Relaxed point defects in ScNbO4 (P2/c)

Each is one defect in a periodic cell, named by the atoms that it adds and removes. Nearby atoms may have rearranged, and its site needn't be the most stable one. Unless it was free, the lattice is the bulk crystal's, which may come from another functional.

Mg in place of one Sc atom (MgNb16O64Sc15, charge +1), loosely relaxed in r2SCAN:
96
Lattice="9.6426 -5.6885 -0.0158 -9.6426 -5.6885 0.0158 0.1735 -5.6885 -10.1837" pbc="T T T"
O -3.356 -14.783 -9.873
O -3.303 -9.116 -9.865
O 1.549 -14.819 -9.849
O 1.504 -9.159 -9.832
O -3.551 -11.998 -9.711
O 1.307 -12.019 -9.747
O 6.192 -11.992 -9.739
O 0.771 -6.532 -9.341
Nb -2.307 -7.646 -9.036
Mg 0.151 -15.867 -8.912
Nb -2.277 -13.165 -8.901
Nb 2.581 -13.166 -8.924
Sc -4.71 -10.369 -8.913
Sc 0.152 -10.404 -8.912
Sc 5.014 -10.37 -8.912
Nb 2.61 -7.647 -8.787
O -0.466 -6.533 -8.482
O -5.889 -11.992 -8.085
O -1.002 -12.02 -8.077
O 3.855 -11.999 -8.113
O -1.247 -14.821 -7.975
O -1.201 -9.16 -7.992
O 3.607 -9.117 -7.958
O -5.984 -9.096 -7.935
O 1.494 -13.605 -7.318
O 6.252 -7.916 -7.324
O -3.218 -7.829 -7.318
O 1.27 -10.779 -7.18
O 6.105 -10.753 -7.193
O -3.574 -10.699 -7.181
O 1.46 -8.011 -7.215
O 1.243 -5.01 -7.182
Sc 0.116 -12.441 -6.35
Nb -7.138 -9.579 -6.373
Nb -2.262 -9.587 -6.361
Nb 7.349 -9.557 -6.398
Sc -4.705 -6.732 -6.35
Sc 4.913 -6.683 -6.357
Nb 2.457 -9.633 -6.272
Sc 0.167 -6.69 -6.346
O 3.803 -10.758 -5.565
O -1.036 -5.086 -5.619
O -1.031 -10.754 -5.535
O -5.868 -10.735 -5.53
O -6.059 -7.926 -5.367
O -1.218 -7.931 -5.435
O 3.567 -7.945 -5.412
O 8.382 -7.937 -5.425
O -8.22 -9.109 -4.759
O -3.39 -9.093 -4.805
O 6.233 -9.097 -4.782
O 1.435 -9.17 -4.709
O 6.027 -6.268 -4.651
O 1.214 -11.987 -4.626
O -3.594 -6.291 -4.633
O 1.231 -6.333 -4.639
Nb 7.243 -7.468 -3.857
Sc 0.089 -4.674 -3.867
Sc 0.041 -10.362 -3.775
Sc -4.757 -10.263 -3.813
Sc 4.887 -10.331 -3.828
Nb -7.172 -7.469 -3.793
Nb -2.34 -7.469 -3.833
Nb 2.53 -7.467 -3.799
O -1.101 -12.022 -3.001
O -5.918 -6.292 -2.991
O -1.083 -6.3 -3.015
O 3.746 -6.268 -3.005
O -1.293 -9.109 -2.866
O 3.54 -9.097 -2.873
O -1.304 -3.481 -2.931
O -6.123 -9.092 -2.82
O -3.452 -7.924 -2.257
O 1.392 -7.937 -2.23
O 6.206 -7.945 -2.242
O 1.349 -2.24 -2.205
O -3.673 -5.069 -2.073
O 1.16 -5.064 -2.106
O 5.997 -5.046 -2.111
O 1.165 -10.774 -2.021
Nb -2.326 -3.944 -1.368
Nb -2.376 -9.579 -1.252
Nb 2.422 -9.557 -1.258
Sc 0.014 -6.752 -1.289
Sc -4.808 -6.732 -1.273
Sc 4.858 -6.683 -1.299
Nb 2.391 -3.898 -1.28
Sc -0.038 -1.001 -1.294
O -1.114 -10.699 -0.457
O -1.14 -5.091 -0.46
O 3.703 -5.011 -0.46
O -5.976 -5.065 -0.447
O -1.329 -2.322 -0.424
O -1.364 -7.918 -0.322
O 3.522 -7.918 -0.33
O -6.294 -7.83 -0.305

Mg in place of one Sc atom (MgNb16O64Sc15, charge +3), loosely relaxed in r2SCAN:
96
Lattice="9.6426 -5.6885 -0.0158 -9.6426 -5.6885 0.0158 0.1735 -5.6885 -10.1837" pbc="T T T"
O 1.523 -14.742 -9.89
O -3.363 -9.153 -9.939
O -3.272 -14.749 -9.829
O -3.556 -11.893 -9.788
O 1.541 -9.129 -9.84
O 1.306 -11.961 -9.725
O 6.124 -11.995 -9.739
O 1.322 -6.365 -9.723
Mg 0.422 -16.129 -9.079
Nb -2.43 -7.695 -9.054
Nb -2.314 -13.021 -9.044
Sc 4.944 -10.317 -8.995
Nb 2.547 -13.135 -8.903
Sc -4.756 -10.315 -8.887
Sc 0.153 -10.307 -8.924
Nb 2.597 -7.487 -8.911
O -5.778 -11.993 -8.088
O -0.979 -12.042 -8.093
O 3.859 -11.985 -8.098
O 7.587 -10.615 -7.982
O 3.693 -9.088 -7.956
O -1.271 -6.12 -8.001
O -6.058 -9.097 -7.914
O -1.168 -9.001 -7.94
O -3.4 -7.985 -7.366
O 6.569 -8.049 -7.361
O 1.426 -13.614 -7.315
O 6.268 -10.767 -7.253
O 1.503 -7.914 -7.309
O -3.503 -10.761 -7.217
O 1.28 -10.712 -7.208
O 1.167 -5.022 -7.24
Sc 0.173 -12.298 -6.367
Nb -7.184 -9.624 -6.369
Nb 2.563 -9.568 -6.39
Sc 4.963 -6.686 -6.391
Nb -2.282 -9.566 -6.341
Sc -4.769 -6.858 -6.335
Sc 0.141 -6.713 -6.334
Nb 7.384 -9.383 -6.04
O 3.867 -10.757 -5.653
O -5.858 -10.765 -5.578
O -1.011 -10.702 -5.53
O -1.012 -5.004 -5.53
O -1.225 -13.569 -5.378
O -6.105 -7.982 -5.375
O -1.25 -7.902 -5.401
O 3.635 -7.936 -5.437
O -8.244 -9.123 -4.76
O -3.393 -9.097 -4.788
O 1.49 -9.113 -4.799
O 6.179 -9.109 -4.682
O -3.607 -6.303 -4.668
O 1.238 -6.303 -4.664
O 6.069 -6.292 -4.664
O 1.223 -11.957 -4.612
Sc 4.78 -10.415 -3.821
Sc -4.771 -10.285 -3.817
Sc 0.115 -10.248 -3.791
Nb -7.227 -7.503 -3.802
Nb 2.536 -7.468 -3.847
Nb -2.355 -7.441 -3.794
Sc 0.127 -4.687 -3.778
Nb 7.292 -7.334 -3.692
O -1.065 -11.902 -2.956
O -5.945 -6.319 -3.011
O -1.087 -6.278 -2.977
O 3.759 -6.273 -3.037
O 3.567 -9.077 -2.866
O -1.304 -3.409 -2.929
O -6.122 -9.107 -2.834
O -1.276 -9.079 -2.824
O 1.398 -7.935 -2.286
O -3.432 -7.924 -2.212
O 6.251 -7.888 -2.179
O 1.344 -2.275 -2.218
O 1.187 -10.732 -2.067
O -3.653 -5.066 -2.131
O 1.178 -5.087 -2.058
O 6.022 -5.055 -2.11
Nb -2.341 -3.961 -1.374
Nb 2.439 -9.546 -1.264
Sc 0.068 -6.77 -1.272
Sc -4.853 -6.743 -1.31
Sc 4.799 -6.696 -1.293
Nb 2.423 -3.892 -1.27
Nb -2.344 -9.613 -1.247
Sc 0.044 -1.007 -1.234
O -5.969 -5.066 -0.453
O 3.701 -5.066 -0.478
O -1.095 -10.724 -0.393
O -1.166 -5.099 -0.44
O -1.299 -7.942 -0.251
O 3.508 -7.919 -0.297
O -1.307 -2.298 -0.316
O 3.513 -2.28 -0.313

Mg in place of one Sc atom (MgNb16O64Sc15, charge +2, atomic moments summing to 0.9 μB), loosely relaxed in r2SCAN:
96
Lattice="9.6426 -5.6885 -0.0158 -9.6426 -5.6885 0.0158 0.1735 -5.6885 -10.1837" pbc="T T T"
O -3.288 -14.775 -9.904
O -3.343 -9.128 -9.878
O 1.497 -9.085 -9.901
O 1.362 -11.974 -9.759
O -3.514 -12.003 -9.716
O 6.105 -11.993 -9.716
O 1.312 -6.231 -9.694
Nb 2.769 -12.994 -9.051
O 1.07 -14.422 -8.875
Nb -2.244 -13.179 -8.91
Sc -4.676 -10.347 -8.897
Sc 0.166 -10.303 -8.901
Sc 5.026 -10.248 -8.91
Nb -2.275 -7.497 -8.916
Nb 2.531 -7.436 -8.908
Mg 9.627 -10.56 -8.8
O -5.838 -11.973 -8.06
O -0.968 -12.012 -8.111
O 3.877 -11.919 -8.065
O -1.265 -14.867 -7.99
O -1.238 -9.154 -7.958
O -6.155 -9.064 -8.038
O -1.052 -6.381 -8.035
O 3.618 -9.106 -7.942
O 1.244 -13.738 -7.666
O 6.292 -7.949 -7.361
O -3.403 -7.997 -7.333
O 1.435 -7.979 -7.346
O -3.585 -10.772 -7.167
O 1.294 -10.811 -7.188
O 6.08 -10.759 -7.183
O 1.237 -5.087 -7.165
Nb -7.097 -9.703 -6.354
Nb -2.343 -9.586 -6.37
Nb 2.535 -9.604 -6.367
Nb 7.382 -9.612 -6.407
Sc 0.097 -6.758 -6.359
Sc 4.959 -6.771 -6.379
Sc 0.01 -12.335 -6.325
Sc -4.67 -6.744 -6.338
O 3.801 -10.752 -5.557
O -5.852 -10.788 -5.512
O -1.063 -10.767 -5.546
O -6.159 -7.919 -5.526
O -1.035 -5.085 -5.535
O -1.239 -7.987 -5.398
O 8.412 -7.952 -5.42
O 3.525 -7.9 -5.442
O -8.229 -9.109 -4.858
O -3.42 -9.116 -4.773
O 1.438 -9.117 -4.752
O 6.253 -9.095 -4.817
O 1.209 -11.994 -4.648
O -3.564 -6.353 -4.648
O 1.213 -6.28 -4.625
O 6.046 -6.312 -4.64
Sc 5.036 -10.42 -3.906
Nb 2.462 -7.434 -3.866
Sc -4.716 -10.342 -3.781
Sc 0.054 -10.343 -3.83
Nb -7.163 -7.471 -3.839
Nb -2.298 -7.503 -3.792
Nb 7.305 -7.478 -3.823
Sc 0.06 -4.593 -3.836
O -1.072 -12.004 -2.981
O 3.636 -9.176 -3.03
O -5.922 -6.295 -2.99
O -1.051 -6.305 -3.019
O 3.751 -6.341 -3.001
O -6.105 -9.114 -2.875
O -1.26 -9.122 -2.859
O -1.308 -3.441 -2.858
O 1.377 -2.245 -2.277
O 1.469 -7.982 -2.151
O -3.406 -7.947 -2.219
O 6.202 -7.948 -2.236
O 1.181 -10.726 -2.076
O -3.632 -5.087 -2.08
O 6.025 -5.067 -2.081
O 1.196 -5.04 -2.112
Nb 2.616 -9.637 -1.571
Sc -4.776 -6.763 -1.265
Sc 0.039 -6.672 -1.308
Sc 4.919 -6.674 -1.303
Nb -2.388 -3.912 -1.261
Nb 2.451 -3.881 -1.279
Nb -2.311 -9.608 -1.245
Sc 0.041 -1.027 -1.232
O -1.102 -5.057 -0.451
O -1.084 -10.734 -0.405
O 3.434 -8.016 -0.408
O 3.667 -5.105 -0.417
O -5.962 -5.038 -0.443
O -1.253 -7.942 -0.319
O -1.345 -2.247 -0.311
O 3.48 -2.246 -0.314

Mg in place of one Sc atom (MgNb40O160Sc39, charge -1), relaxed in r2SCAN:
240
Lattice="-14.5506 0 5.1156 -9.5558 -11.3769 -5.0761 9.5558 -11.3769 5.0761" pbc="T T T"
Nb -7.177 -13.15 -3.809
Mg -9.578 -10.382 -3.803
O -10.739 -12.002 -2.989
O -5.898 -12.001 -2.995
O -10.926 -9.126 -2.87
O -6.114 -9.124 -2.854
O -6.111 -14.823 -2.85
O -8.258 -13.633 -2.21
O -8.241 -7.919 -2.185
O -13.29 -10.755 -2.068
O -8.481 -10.743 -2.085
Sc -4.785 -18.114 -1.254
Nb -12.03 -15.277 -1.258
Nb -7.206 -15.285 -1.266
Sc -14.433 -12.417 -1.253
Sc -9.618 -12.391 -1.284
Sc -4.806 -12.415 -1.268
Nb -11.994 -9.591 -1.299
Nb -7.236 -9.608 -1.281
Sc -9.619 -6.728 -1.258
Sc -4.813 -6.737 -1.276
Nb -2.394 -3.908 -1.265
O -1.123 -16.429 -0.46
O -5.952 -10.757 -0.453
O -1.123 -10.753 -0.458
O -1.126 -5.069 -0.457
O -10.768 -16.439 -0.444
O -5.945 -16.446 -0.448
O -20.416 -10.755 -0.424
O -15.588 -10.752 -0.434
O -10.765 -10.754 -0.434
O -5.951 -5.063 -0.449
O -6.163 -19.32 -0.308
O -1.358 -19.296 -0.346
O -15.799 -13.629 -0.295
O -10.975 -13.626 -0.306
O -6.155 -13.635 -0.307
O -1.336 -13.624 -0.317
O -15.8 -7.944 -0.293
O -10.968 -7.943 -0.303
O -6.149 -7.941 -0.295
O -1.334 -7.942 -0.317
O -1.342 -2.256 -0.321
O -3.486 -20.5 0.324
O -13.122 -14.813 0.339
O -8.299 -14.82 0.333
O -3.482 -14.812 0.323
O -17.946 -9.125 0.348
O -13.11 -9.124 0.326
O -8.301 -9.128 0.339
O -3.478 -9.128 0.321
O -3.488 -3.446 0.319
O -8.518 -17.694 0.472
O -3.691 -17.696 0.475
O -22.966 -12.001 0.497
O -18.156 -12.001 0.487
O -13.334 -12.004 0.481
O -8.516 -12.007 0.471
O -3.694 -12.001 0.463
O -13.336 -6.313 0.482
O -8.514 -6.309 0.474
O -3.697 -6.319 0.459
Sc -4.833 -21.71 1.282
Nb -7.254 -18.853 1.286
Nb -2.411 -18.87 1.28
Nb 2.369 -18.87 1.266
Sc -14.481 -16.027 1.294
Sc -9.663 -16.025 1.286
Sc -4.838 -16.033 1.279
Sc -0.022 -16.022 1.273
Nb -16.891 -13.159 1.299
Nb -12.066 -13.163 1.286
Nb -7.255 -13.168 1.281
Nb -2.432 -13.16 1.275
Nb 2.389 -13.16 1.27
Sc -19.317 -10.333 1.303
Sc -14.466 -10.321 1.284
Sc -9.661 -10.335 1.287
Sc -4.853 -10.333 1.268
Sc -0.022 -10.334 1.273
Nb -16.895 -7.476 1.299
Nb -12.077 -7.488 1.282
Nb -7.249 -7.477 1.278
Nb -2.434 -7.476 1.272
Nb 2.391 -7.476 1.273
Sc -0.022 -4.652 1.273
Sc -9.669 -4.65 1.29
Sc -4.841 -4.65 1.282
Nb -7.258 -1.781 1.286
Nb -2.421 -1.773 1.278
O -15.636 -17.686 2.111
O -10.814 -17.69 2.103
O -5.992 -17.694 2.101
O -1.165 -17.683 2.088
O 3.647 -17.696 2.071
O -15.628 -11.997 2.107
O -10.81 -12.003 2.11
O -5.993 -12.004 2.094
O -1.17 -12 2.091
O 3.651 -12.001 2.083
O -15.632 -6.317 2.113
O -10.814 -6.323 2.099
O -5.99 -6.314 2.101
O -1.172 -6.317 2.089
O 3.654 -6.319 2.086
O -5.994 -0.624 2.099
O -6.204 -20.502 2.237
O -11.019 -14.812 2.244
O -6.2 -14.818 2.24
O -1.382 -14.809 2.232
O 3.438 -14.812 2.222
O -6.198 -9.125 2.242
O -1.381 -9.125 2.229
O 3.435 -9.129 2.225
O -11.028 -3.437 2.246
O -6.205 -3.436 2.236
O -1.381 -3.442 2.224
O -11.04 -20.501 2.258
O -15.841 -14.811 2.252
O -15.84 -9.125 2.25
O -11.019 -9.127 2.251
O -13.182 -19.32 2.888
O -8.349 -19.321 2.878
O -3.526 -19.316 2.871
O -17.987 -13.625 2.892
O -13.165 -13.627 2.882
O -8.347 -13.632 2.878
O -3.528 -13.627 2.867
O 1.293 -13.624 2.862
O -17.987 -7.943 2.893
O -13.17 -7.947 2.883
O -8.347 -7.943 2.876
O -3.527 -7.941 2.867
O 1.291 -7.942 2.862
O -8.351 -2.251 2.88
O -3.527 -2.258 2.869
O -8.562 -22.129 3.018
O -18.199 -16.44 3.034
O -13.377 -16.437 3.024
O -8.559 -16.444 3.017
O -3.74 -16.437 3.017
O 1.08 -16.43 3.005
O -18.198 -10.752 3.031
O -13.376 -10.751 3.024
O -8.557 -10.755 3.02
O -3.742 -10.751 3.004
O 1.08 -10.753 3.004
O -18.205 -5.069 3.033
O -13.382 -5.063 3.029
O -8.561 -5.062 3.019
O -3.736 -5.068 3.012
O 1.083 -5.07 3.003
Nb -7.297 -20.972 3.831
Sc -14.53 -18.105 3.844
Sc -9.714 -18.114 3.833
Sc -4.88 -18.114 3.828
Nb -16.94 -15.275 3.843
Nb -12.117 -15.275 3.836
Nb -7.297 -15.283 3.83
Nb -2.477 -15.275 3.825
Nb 2.345 -15.275 3.818
Sc -14.525 -12.417 3.836
Sc -9.703 -12.418 3.838
Sc -4.89 -12.418 3.823
Sc -0.069 -12.418 3.825
Sc 4.763 -12.415 3.814
Nb -16.935 -9.593 3.842
Nb -12.114 -9.592 3.842
Nb -7.297 -9.588 3.831
Nb -2.48 -9.592 3.819
Nb 2.341 -9.593 3.819
Nb 7.192 -9.608 3.826
Sc -14.524 -6.734 3.841
Sc -9.707 -6.734 3.831
Sc -4.887 -6.734 3.83
Sc -0.07 -6.734 3.82
Nb -12.12 -3.9 3.843
Nb -7.297 -3.902 3.831
Sc -9.717 -1.04 3.839
Nb -12.157 -20.968 3.884
O -10.855 -16.437 4.644
O -6.035 -16.444 4.644
O -1.217 -16.438 4.636
O -6.037 -10.755 4.641
O -1.218 -10.751 4.636
O 3.604 -10.752 4.63
O 8.437 -10.743 4.63
O -10.858 -5.068 4.649
O -6.033 -5.062 4.641
O -10.852 -10.751 4.657
O -11.068 -19.316 4.79
O -11.066 -13.627 4.794
O -6.246 -13.632 4.783
O -1.428 -13.627 4.779
O 3.393 -13.625 4.769
O -11.067 -7.941 4.794
O -6.246 -7.943 4.785
O -1.424 -7.948 4.778
O -11.066 -2.258 4.792
O -13.213 -14.809 5.429
O -8.395 -14.819 5.421
O -3.575 -14.812 5.417
O 1.247 -14.811 5.409
O -13.213 -9.125 5.432
O -8.396 -9.125 5.419
O -3.576 -9.127 5.41
O 1.246 -9.125 5.411
O -13.213 -3.442 5.437
O -8.389 -3.436 5.425
O -13.224 -20.504 5.454
O 5.855 -12.001 5.541
O -13.429 -17.683 5.573
O -8.601 -17.694 5.56
O -13.424 -12 5.571
O -8.601 -12.004 5.567
O -3.784 -12.003 5.551
O 1.034 -11.997 5.554
O -13.422 -6.318 5.573
O -8.604 -6.315 5.561
O -3.78 -6.323 5.562
Sc -9.756 -16.033 6.382
Sc -4.931 -16.025 6.375
Nb -7.339 -13.168 6.38
Nb -2.528 -13.163 6.375
Sc -9.741 -10.333 6.393
Sc -4.933 -10.336 6.374
Sc -0.128 -10.321 6.377
Nb -7.345 -7.477 6.384
Nb -2.516 -7.488 6.38
Sc -9.753 -4.65 6.379
O -6.078 -12.007 7.19
O -1.26 -12.004 7.18
O -6.295 -14.82 7.328
O -6.293 -9.129 7.322
O -8.439 -13.635 7.968
O -3.618 -13.626 7.967
O -8.445 -7.941 7.956
O -8.642 -10.757 8.114
O -3.829 -10.754 8.094
Sc -4.976 -12.391 8.946

Sn in place of one Sc atom (Nb16O64Sc15Sn, charge +1), relaxed in r2SCAN:
96
Lattice="9.6426 -5.6885 -0.0158 -9.6426 -5.6885 0.0158 0.1735 -5.6885 -10.1837" pbc="T T T"
O -3.31 -14.805 -9.866
O -3.316 -9.111 -9.863
O 1.511 -9.112 -9.878
O 1.458 -14.825 -9.832
O -3.518 -11.988 -9.725
O 1.298 -11.991 -9.73
O 6.121 -12.003 -9.732
O 1.287 -6.296 -9.715
Sn 0.152 -16.071 -8.912
Nb -2.244 -13.143 -8.93
Nb 2.55 -13.142 -8.893
Sc -4.674 -10.33 -8.904
Sc 0.153 -10.324 -8.912
Sc 4.978 -10.332 -8.919
Nb -2.275 -7.492 -8.913
Nb 2.581 -7.492 -8.91
O -5.815 -12.004 -8.092
O -0.993 -11.992 -8.094
O 3.823 -11.989 -8.098
O -0.981 -6.297 -8.108
O -1.155 -14.825 -7.993
O 3.62 -9.111 -7.961
O -6.03 -9.117 -7.943
O -1.206 -9.113 -7.946
O 1.473 -13.619 -7.309
O 6.333 -7.954 -7.341
O -3.353 -7.942 -7.315
O 1.471 -7.94 -7.326
O -3.564 -10.759 -7.179
O 6.091 -10.75 -7.191
O 1.26 -10.749 -7.182
O 1.243 -5.042 -7.214
Sc 0.106 -12.409 -6.36
Nb -2.306 -9.601 -6.358
Nb 2.518 -9.592 -6.363
Nb 7.338 -9.589 -6.363
Sc -4.707 -6.726 -6.358
Sc 4.945 -6.746 -6.384
Nb -7.099 -9.575 -6.341
Sc 0.108 -6.759 -6.346
O -5.862 -10.766 -5.55
O 3.783 -10.756 -5.558
O -1.031 -5.067 -5.57
O -1.042 -10.754 -5.539
O -6.069 -7.951 -5.407
O -1.253 -7.947 -5.405
O 3.576 -7.943 -5.412
O 8.394 -7.945 -5.421
O -8.213 -9.122 -4.764
O -3.399 -9.129 -4.769
O 1.422 -9.117 -4.779
O 6.252 -9.136 -4.789
O 1.224 -6.301 -4.654
O 1.215 -11.997 -4.625
O -3.606 -6.314 -4.627
O 6.036 -6.321 -4.65
Sc -4.756 -10.347 -3.813
Sc 0.064 -10.331 -3.813
Sc 4.887 -10.348 -3.828
Nb -7.167 -7.476 -3.808
Nb -2.343 -7.477 -3.816
Nb 2.473 -7.47 -3.829
Nb 7.302 -7.47 -3.826
Sc 0.067 -4.643 -3.826
O -1.092 -11.99 -2.986
O -5.904 -6.315 -2.997
O -1.083 -6.309 -3.015
O 3.739 -6.321 -3.006
O -6.113 -9.13 -2.855
O -1.299 -9.122 -2.86
O 3.521 -9.136 -2.866
O -1.291 -3.429 -2.862
O -3.442 -7.95 -2.216
O 1.38 -7.946 -2.234
O 6.198 -7.942 -2.243
O 1.385 -2.258 -2.235
O 1.163 -10.755 -2.07
O -3.651 -5.066 -2.082
O 1.173 -5.065 -2.101
O 5.993 -5.076 -2.091
Nb -2.413 -9.575 -1.282
Nb 2.435 -9.589 -1.291
Sc -4.803 -6.725 -1.265
Sc 0.026 -6.721 -1.279
Sc 4.829 -6.747 -1.271
Nb -2.387 -3.903 -1.277
Nb 2.437 -3.913 -1.281
Sc 0.025 -1.07 -1.291
O -1.129 -5.06 -0.459
O 3.696 -5.071 -0.461
O -1.112 -10.73 -0.426
O -5.96 -5.063 -0.449
O 3.443 -7.955 -0.313
O -1.342 -7.93 -0.331
O -1.339 -2.252 -0.314
O 3.484 -2.253 -0.325

Sn in place of one Sc atom (Nb16O64Sc15Sn, atomic moments summing to 0.9 μB), loosely relaxed in r2SCAN:
96
Lattice="9.6426 -5.6885 -0.0158 -9.6426 -5.6885 0.0158 0.1735 -5.6885 -10.1837" pbc="T T T"
O -3.311 -14.816 -9.855
O 1.49 -14.814 -9.873
O -3.308 -9.13 -9.866
O 1.506 -9.132 -9.88
O -3.524 -12.002 -9.729
O 1.302 -12.003 -9.731
O 6.121 -11.999 -9.725
O 1.291 -6.315 -9.735
Sn 0.149 -16.056 -8.913
Nb -2.267 -13.16 -8.913
Nb 2.566 -13.16 -8.916
Sc -4.674 -10.338 -8.912
Sc 0.149 -10.34 -8.914
Sc 4.972 -10.339 -8.917
Nb -2.269 -7.5 -8.919
Nb 2.569 -7.5 -8.908
O -5.821 -12 -8.102
O -1.003 -12.004 -8.096
O 3.823 -12.003 -8.098
O -0.991 -6.315 -8.093
O -1.192 -14.814 -7.953
O -6.033 -9.128 -7.957
O 3.607 -9.13 -7.963
O -1.208 -9.133 -7.947
O 1.458 -13.641 -7.336
O -3.361 -7.955 -7.314
O 1.453 -7.959 -7.326
O 6.293 -7.948 -7.333
O -3.568 -10.764 -7.185
O 1.253 -10.768 -7.186
O 6.076 -10.753 -7.189
O 1.256 -5.073 -7.18
Sc 0.101 -12.433 -6.368
Nb -2.309 -9.604 -6.364
Nb 2.507 -9.603 -6.366
Nb 7.329 -9.594 -6.356
Sc -4.705 -6.733 -6.36
Sc 4.923 -6.731 -6.385
Nb -7.108 -9.575 -6.346
Sc 0.108 -6.755 -6.347
O 3.775 -10.762 -5.56
O -5.859 -10.767 -5.544
O -1.047 -10.765 -5.549
O -1.041 -5.075 -5.548
O -1.255 -7.953 -5.408
O -6.064 -7.95 -5.396
O 3.565 -7.947 -5.428
O 8.384 -7.95 -5.42
O -8.226 -9.116 -4.764
O -3.398 -9.132 -4.768
O 1.414 -9.126 -4.783
O 6.239 -9.132 -4.768
O 6.03 -6.32 -4.653
O 1.211 -12.004 -4.639
O -3.606 -6.315 -4.632
O 1.217 -6.313 -4.639
Sc 4.884 -10.355 -3.83
Sc -4.759 -10.341 -3.814
Sc 0.056 -10.341 -3.82
Nb -7.174 -7.48 -3.808
Nb -2.345 -7.48 -3.818
Nb 2.484 -7.476 -3.831
Nb 7.284 -7.475 -3.829
Sc 0.068 -4.653 -3.824
O -1.091 -12.002 -3.004
O -5.91 -6.316 -2.997
O -1.086 -6.317 -3.004
O 3.739 -6.32 -3.007
O -6.119 -9.132 -2.859
O -1.292 -9.117 -2.862
O 3.528 -9.132 -2.892
O -1.289 -3.437 -2.861
O -3.453 -7.95 -2.231
O 1.385 -7.948 -2.238
O 6.203 -7.947 -2.232
O 1.381 -2.263 -2.234
O 1.165 -10.761 -2.095
O -3.65 -5.074 -2.084
O 1.17 -5.075 -2.094
O 5.983 -5.078 -2.101
Nb -2.41 -9.575 -1.281
Nb 2.439 -9.594 -1.303
Sc -4.812 -6.734 -1.267
Sc 0.023 -6.744 -1.274
Sc 4.848 -6.73 -1.275
Nb -2.382 -3.915 -1.278
Nb 2.434 -3.916 -1.279
Sc 0.016 -1.065 -1.295
O -1.134 -10.764 -0.461
O -5.95 -5.065 -0.457
O -1.13 -5.081 -0.458
O 3.693 -5.077 -0.461
O -1.332 -7.954 -0.306
O 3.478 -7.949 -0.325
O -1.328 -2.272 -0.317
O 3.487 -2.267 -0.329
